Relaxed crystal structures

KLa2AuO4 (P-3m1), relaxed in r2SCAN:
{"group": "P-3m1", "cell": {"a": 3.791, "c": 12.18}, "sites": [["Au", "1a", 0, 0, 0], ["K", "1b", 0, 0, 0.5], ["La", "2d", "1/3", "2/3", 0.2474], ["O", "2c", 0, 0, 0.1647], ["O", "2d", "2/3", "1/3", 0.3444]]}

AuPO3 (P21/c), relaxed in r2SCAN:
{"group": "P2_1/n", "cell": {"a": 11.831, "b": 4.475, "c": 6.239, "beta": 97.08}, "sites": [["Au", "2a", 0, 0, 0], ["Au", "2b", 0.5, 0, 0], ["P", "4e", 0.2575, 0.1902, 0.0974], ["O", "4e", 0.2079, 0.4801, 0.1984], ["O", "4e", 0.1642, 0.0573, -0.0561], ["O", "4e", 0.3651, 0.2755, 0.01]]}

La3AuO4 (P4/mmm), relaxed in r2SCAN:
{"group": "P4/mmm", "cell": {"a": 4.098, "c": 9.489}, "sites": [["La", "1a", 0, 0, 0], ["La", "2h", 0.5, 0.5, 0.2655], ["O", "4i", 0, 0.5, 0.1564], ["Au", "1b", 0, 0, 0.5]]}

K2BaAuBO3 (P63/mmc), relaxed in r2SCAN:
{"group": "P6_3/mmc", "cell": {"a": 5.567, "c": 13.554}, "sites": [["Au", "2a", 0, 0, 0], ["Ba", "2b", 0, 0, 0.25], ["B", "2c", "1/3", "2/3", 0.25], ["K", "4f", "1/3", "2/3", 0.6144], ["O", "6h", 0.4768, 0.9536, 0.25]]}

CsY2AuO4 (P-3m1), relaxed in r2SCAN:
{"group": "P-3m1", "cell": {"a": 3.544, "c": 12.881}, "sites": [["Au", "1a", 0, 0, 0], ["Cs", "1b", 0, 0, 0.5], ["Y", "2d", "1/3", "2/3", 0.2337], ["O", "2c", 0, 0, 0.157], ["O", "2d", "2/3", "1/3", 0.3215]]}

KLa2AuO5 (P4/mbm), relaxed in r2SCAN:
{"group": "P4/mbm", "cell": {"a": 6.936, "c": 5.956}, "sites": [["K", "2a", 0, 0, 0], ["La", "4h", 0.181, 0.681, 0.5], ["Au", "2d", 0, 0.5, 0], ["O", "2b", 0, 0, 0.5], ["O", "8k", 0.3656, 0.8656, 0.2494]]}

KY2AuO5 (P4/mbm), relaxed in r2SCAN:
{"group": "P4/mbm", "cell": {"a": 6.535, "c": 5.863}, "sites": [["K", "2a", 0, 0, 0], ["Y", "4h", 0.1774, 0.6774, 0.5], ["Au", "2d", 0, 0.5, 0], ["O", "2b", 0, 0, 0.5], ["O", "8k", 0.3642, 0.8642, 0.2609]]}
